Relaxed surfaces of DyRu2CP (Cmcm)

Miller indices refer to the conventional cell with roughly a = 3.8 Å, b = 11.0 Å, c = 7.0 Å. A slab's termination, or an adsorbate's site, needn't be the most stable one. Unless it was free, the lattice is the bulk crystal's, which may come from another functional.

A (112) slab (6 C, 6 Dy, 6 P and 12 Ru atoms), relaxed in RPBE:
30
Lattice="5.8538 0 0 2.4751 10.112 0 0 0 21.7703" pbc="T T F"
P 1.63 0.479 7.928
Ru 2.831 2.543 7.852
C 5.824 7.436 8.221
C 4.602 2.403 8.3
Dy 4.781 5.035 8.342
Ru 4.105 8.213 8.303
Dy 6.927 9.845 8.446
Ru 1.715 6.774 8.564
P 1.797 4.381 8.908
Ru 6.271 2.225 9.094
P 2.793 8.017 10.266
Ru 4.115 10.107 10.26
Ru 2.881 5.597 10.737
Dy 3.514 2.497 10.783
C 4.616 4.917 10.885
C 5.854 9.973 10.885
Ru 6.351 4.237 11.033
Dy 5.718 7.337 10.987
P 0.585 1.817 11.505
Ru 7.593 9.838 11.51
Ru 2.962 7.609 12.676
P 1.582 5.453 12.863
Ru 1.664 3.059 13.206
Dy 4.781 10.1 13.324
Dy 4.451 4.799 13.429
Ru 5.128 1.621 13.467
C 3.409 2.397 13.549
C 4.631 7.43 13.471
P 7.602 9.355 13.842
Ru 6.402 7.29 13.918

A (112) slab with H added as an adsorbate (6 C, 6 Dy, 1 H, 6 P and 12 Ru atoms), relaxed in RPBE with the first 16 atoms held:
31
Lattice="5.8538 0 0 2.4751 10.112 0 0 0 21.7703" pbc="T T F"
Ru 2.831 2.543 6.602
P 1.63 0.479 6.678
C 4.602 2.403 7.05
C 5.824 7.436 6.971
Dy 4.781 5.035 7.092
Ru 4.105 8.213 7.053
Dy 6.927 9.845 7.196
Ru 1.715 6.774 7.314
P 1.797 4.381 7.658
Ru 6.271 2.225 7.844
P 2.793 8.017 9.016
Ru 4.115 10.107 9.01
Dy 3.514 2.497 9.533
Ru 2.881 5.597 9.487
C 4.616 4.917 9.635
C 5.854 9.973 9.635
Dy 5.715 7.334 9.734
Ru 6.353 4.232 9.777
P 0.566 1.816 10.269
Ru 7.591 9.85 10.27
Ru 2.94 7.592 11.422
P 1.58 5.446 11.616
Ru 1.65 3.056 12.003
Dy 4.756 10.069 12.065
Dy 4.459 4.754 12.175
C 4.609 7.4 12.215
Ru 5.098 1.625 12.266
C 3.368 2.368 12.279
P 7.577 9.342 12.594
Ru 6.381 7.282 12.662
H 6.014 2.859 13.171

A (112) slab with H added as an adsorbate (6 C, 6 Dy, 1 H, 6 P and 12 Ru atoms), relaxed in RPBE with the first 16 atoms held:
31
Lattice="5.8538 0 0 2.4751 10.112 0 0 0 21.7703" pbc="T T F"
Ru 2.831 2.543 6.602
P 1.63 0.479 6.678
C 4.602 2.403 7.05
C 5.824 7.436 6.971
Dy 4.781 5.035 7.092
Ru 4.105 8.213 7.053
Dy 6.927 9.845 7.196
Ru 1.715 6.774 7.314
P 1.797 4.381 7.658
Ru 6.271 2.225 7.844
P 2.793 8.017 9.016
Ru 4.115 10.107 9.01
Dy 3.514 2.497 9.533
Ru 2.881 5.597 9.487
C 4.616 4.917 9.635
C 5.854 9.973 9.635
Dy 5.715 7.334 9.692
Ru 6.355 4.233 9.782
P 0.588 1.813 10.259
Ru 7.585 9.821 10.265
Ru 2.975 7.609 11.432
P 1.628 5.457 11.584
Ru 1.682 3.067 11.952
Dy 2.319 0.008 12.087
Ru 5.139 1.625 12.219
Dy 4.498 4.84 12.22
C 4.665 7.504 12.185
C 3.426 2.411 12.294
P 7.618 9.342 12.603
Ru 6.396 7.228 12.736
H 5.788 6.127 13.852

A (112) slab with CH3 added as an adsorbate (7 C, 6 Dy, 3 H, 6 P and 12 Ru atoms), relaxed in RPBE with the first 16 atoms held:
34
Lattice="5.8538 0 0 2.4751 10.112 0 0 0 21.7703" pbc="T T F"
Ru 2.831 2.543 6.602
P 1.63 0.479 6.678
C 4.602 2.403 7.05
C 5.824 7.436 6.971
Dy 4.781 5.035 7.092
Ru 4.105 8.213 7.053
Dy 6.927 9.845 7.196
Ru 1.715 6.774 7.314
P 1.797 4.381 7.658
Ru 6.271 2.225 7.844
P 2.793 8.017 9.016
Ru 4.115 10.107 9.01
Dy 3.514 2.497 9.533
Ru 2.881 5.597 9.487
C 4.616 4.917 9.635
C 5.854 9.973 9.635
Dy 5.713 7.333 9.697
Ru 6.353 4.236 9.782
P 0.584 1.811 10.259
Ru 7.586 9.823 10.267
Ru 2.966 7.602 11.438
P 1.625 5.459 11.591
Ru 1.682 3.059 11.945
Dy 2.316 0.007 12.076
Ru 5.139 1.619 12.225
Dy 4.497 4.836 12.239
C 4.67 7.513 12.17
C 3.426 2.406 12.291
P 7.606 9.328 12.598
Ru 6.381 7.221 12.762
H 5.853 4.837 14.348
C 5.672 5.937 14.4
H 4.638 6.122 14.748
H 6.332 6.276 15.215

A (112) slab with CH3 added as an adsorbate (7 C, 6 Dy, 3 H, 6 P and 12 Ru atoms), relaxed in RPBE with the first 16 atoms held:
34
Lattice="5.8538 0 0 2.4751 10.112 0 0 0 21.7703" pbc="T T F"
Ru 2.831 2.543 6.602
P 1.63 0.479 6.678
C 4.602 2.403 7.05
C 5.824 7.436 6.971
Dy 4.781 5.035 7.092
Ru 4.105 8.213 7.053
Dy 6.927 9.845 7.196
Ru 1.715 6.774 7.314
P 1.797 4.381 7.658
Ru 6.271 2.225 7.844
P 2.793 8.017 9.016
Ru 4.115 10.107 9.01
Dy 3.514 2.497 9.533
Ru 2.881 5.597 9.487
C 4.616 4.917 9.635
C 5.854 9.973 9.635
Dy 5.714 7.326 9.731
Ru 6.353 4.22 9.786
P 0.561 1.808 10.267
Ru 7.591 9.842 10.275
Ru 2.941 7.59 11.422
P 1.584 5.437 11.616
Ru 1.63 3.032 12.036
Dy 4.774 10.048 12.041
C 3.367 2.348 12.25
Dy 4.459 4.757 12.179
C 4.609 7.399 12.22
Ru 5.111 1.673 12.293
P 7.58 9.356 12.601
Ru 6.384 7.279 12.651
C 5.909 2.904 13.944
H 1.145 3.248 13.995
H 5.361 3.806 14.317
H 5.851 2.187 14.776
